Relaxed crystal structures

TiTaC (P-3m1), relaxed in r2SCAN:
{"group": "P-3m1", "cell": {"a": 3.082, "c": 9.851}, "sites": [["Ta", "2d", "1/3", "2/3", 0.1252], ["Ti", "2d", "1/3", "2/3", 0.6279], ["C", "2c", 0, 0, 0.2525]]}

TaVC (Pnma), relaxed in r2SCAN:
{"group": "Pnma", "cell": {"a": 10.384, "b": 2.985, "c": 4.778}, "sites": [["Ta", "4c", 0.0474, 0.25, 0.2483], ["V", "4c", 0.2041, 0.25, 0.7607], ["C", "4c", 0.3668, 0.25, 0.0168]]}

TaMoC (Pnma), relaxed in r2SCAN:
{"group": "Pnma", "cell": {"a": 10.601, "b": 3.081, "c": 4.789}, "sites": [["Ta", "4c", 0.0471, 0.25, 0.2456], ["Mo", "4c", 0.2061, 0.25, 0.762], ["C", "4c", 0.3749, 0.25, 0.0095]]}

TiTa3C2 (P21/c), relaxed in r2SCAN:
{"group": "P2_1/c", "cell": {"a": 6.204, "b": 4.923, "c": 10.695, "beta": 90.01}, "sites": [["Ta", "4e", 0.1233, 0.2499, 0.0406], ["Ta", "4e", 0.6268, 0.2446, 0.0408], ["Ti", "4e", 0.1249, 0.744, 0.2074], ["Ta", "4e", 0.625, 0.7447, 0.2074], ["C", "4e", 0.1241, 0.998, 0.3735], ["C", "4e", 0.6259, 0.9984, 0.3755]]}

TiTa3C2 (P21/c), no spin, relaxed in r2SCAN:
{"group": "P2_1/c", "cell": {"a": 6.167, "b": 4.923, "c": 10.78, "beta": 90.01}, "sites": [["Ti", "4e", 0.1234, 0.2563, 0.0432], ["Ta", "4e", 0.6264, 0.2498, 0.0439], ["Ta", "4e", 0.1239, 0.7537, 0.2034], ["Ta", "4e", 0.6259, 0.7576, 0.205], ["C", "4e", 0.1251, 1.0029, 0.3756], ["C", "4e", 0.625, 1.0008, 0.3769]]}

Ti3Ta5C4 (Pmc21), relaxed in r2SCAN:
{"group": "Pmc2_1", "cell": {"a": 6.254, "b": 4.942, "c": 10.504}, "sites": [["Ta", "4c", 0.2516, 0.998, 0.036], ["Ti", "4c", 0.249, 0.4665, 0.2146], ["C", "4c", 0.2512, 0.7286, 0.3745], ["Ta", "2a", 0, 0.5102, 0.9684], ["Ta", "2b", 0.5, 0.5034, 0.9691], ["Ta", "2a", 0, 0.0335, 0.788], ["Ti", "2b", 0.5, 0.036, 0.7875], ["C", "2a", 0, 0.7627, 0.6276], ["C", "2b", 0.5, 0.7636, 0.631]]}

Hf3Ta5C4 (Pmc21), relaxed in r2SCAN:
{"group": "Pmc2_1", "cell": {"a": 6.379, "b": 5.038, "c": 10.916}, "sites": [["Ta", "4c", 0.2494, 0.9907, 0.033], ["Hf", "4c", 0.2481, 0.4768, 0.2095], ["C", "4c", 0.2459, 0.7411, 0.3774], ["Ta", "2a", 0, 0.4963, 0.9629], ["Ta", "2b", 0.5, 0.4915, 0.9619], ["Ta", "2a", 0, 0.0236, 0.7862], ["Hf", "2b", 0.5, 0.0183, 0.7863], ["C", "2a", 0, 0.7766, 0.6193], ["C", "2b", 0.5, 0.77, 0.6169]]}

Ti3Ta5C4 (R3m), relaxed in r2SCAN:
{"group": "R3m", "cell": {"a": 3.093, "c": 58.923}, "sites": [["Ta", "3a", 0, 0, 0], ["C", "3a", 0, 0, 0.6876], ["Ti", "3a", 0, 0, 0.3741], ["Ti", "3a", 0, 0, 0.7496], ["C", "3a", 0, 0, 0.4359], ["Ta", "3a", 0, 0, 0.1237], ["Ta", "3a", 0, 0, 0.8324], ["C", "3a", 0, 0, 0.5201], ["Ti", "3a", 0, 0, 0.2071], ["Ta", "3a", 0, 0, 0.9153], ["C", "3a", 0, 0, 0.6034], ["Ta", "3a", 0, 0, 0.2914]]}

Ti3Ta5C4 (P3m1), no spin, relaxed in r2SCAN:
{"group": "P3m1", "cell": {"a": 3.088, "c": 19.709}, "sites": [["Ta", "1b", "1/3", "2/3", 0], ["C", "1a", 0, 0, 0.0633], ["Ti", "1c", "2/3", "1/3", 0.1231], ["Ti", "1b", "1/3", "2/3", 0.2506], ["C", "1a", 0, 0, 0.3104], ["Ta", "1c", "2/3", "1/3", 0.374], ["Ta", "1b", "1/3", "2/3", 0.4988], ["C", "1a", 0, 0, 0.5622], ["Ti", "1c", "2/3", "1/3", 0.623], ["Ta", "1b", "1/3", "2/3", 0.7472], ["C", "1a", 0, 0, 0.8114], ["Ta", "1c", "2/3", "1/3", 0.8752]]}

Ti3Ta5C4 (R3m), relaxed in r2SCAN:
{"group": "R3m", "cell": {"a": 6.128, "c": 15.017}, "sites": [["Ti", "9b", 0.162, 0.838, 0.081], ["Ta", "9b", 0.8336, 0.1664, 0.9143], ["Ta", "3a", 0, 0, 0.2468], ["Ta", "3a", 0, 0, 0.749], ["C", "3a", 0, 0, -0.0021], ["C", "9b", 0.4994, 0.5006, 0.4962]]}

Ta2C (Fd-3m), no spin, relaxed in r2SCAN:
{"group": "Fd-3m", "origin": 2, "cell": {"a": 8.731}, "sites": [["Ta", "32e", 0.2495, 0.2495, 0.2495], ["C", "16c", 0, 0, 0]]}

Ti3Ta5C4 (P21), relaxed in r2SCAN:
{"group": "P2_1", "cell": {"a": 6.244, "b": 4.94, "c": 10.523, "beta": 89.98}, "sites": [["Ti", "2a", 0.1254, 0.71, 0.9627], ["Ti", "2a", 0.6246, 0.7103, 0.963], ["C", "2a", 0.1251, 0.9781, 0.12], ["C", "2a", 0.6249, 0.9783, 0.1205], ["Ta", "2a", 0.1246, 0.2399, 0.7864], ["Ta", "2a", 0.6255, 0.2405, 0.7868], ["Ti", "2a", 0.875, 0.2702, 0.5381], ["Ta", "2a", 0.3752, 0.2687, 0.5384], ["C", "2a", 0.876, 0.0079, 0.3762], ["C", "2a", 0.3738, 0.0072, 0.3738], ["Ta", "2a", 0.8761, 0.7452, 0.7172], ["Ta", "2a", 0.3741, 0.7522, 0.717]]}
